Relaxed crystal structures

GaSiO3 (P21), relaxed in r2SCAN:
{"group": "P2_1", "cell": {"a": 7.5, "b": 5.011, "c": 7.897, "beta": 87.75}, "sites": [["Ga", "2a", 0.1858, 0.249, 0.1108], ["Ga", "2a", -0.0205, 0.6525, 0.549], ["Si", "2a", 0.7696, 0.2486, 0.1068], ["Si", "2a", 0.4704, 0.209, 0.3896], ["O", "2a", -0.0446, 0.1817, 0.206], ["O", "2a", 0.2676, 0.1684, 0.3269], ["O", "2a", 0.2242, 0.5965, 0.0719], ["O", "2a", 0.2461, 0.0636, 0.9248], ["O", "2a", 0.6068, 0.1484, 0.2329], ["O", "2a", 0.4962, 0.5115, 0.4541]]}

GaSiO3 (P-31m), relaxed in PBEsol:
{"group": "P-31m", "cell": {"a": 4.673, "c": 6.07}, "sites": [["Ga", "2e", 0, 0, 0.3033], ["Si", "2c", "1/3", "2/3", 0], ["O", "6k", 0.3658, 0, 0.1613]]}

GaSiO3 (P21), relaxed in PBEsol:
{"group": "P2_1", "cell": {"a": 7.529, "b": 5.028, "c": 7.918, "beta": 87.65}, "sites": [["Ga", "2a", 0.1851, 0.249, 0.1106], ["Ga", "2a", 0.9798, 0.6536, 0.548], ["Si", "2a", 0.7701, 0.2485, 0.1064], ["Si", "2a", 0.4703, 0.2093, 0.3893], ["O", "2a", 0.9553, 0.1816, 0.2069], ["O", "2a", 0.2672, 0.1691, 0.3269], ["O", "2a", 0.2226, 0.5969, 0.0729], ["O", "2a", 0.2469, 0.064, 0.9248], ["O", "2a", 0.6067, 0.1472, 0.2322], ["O", "2a", 0.4969, 0.5121, 0.4537]]}
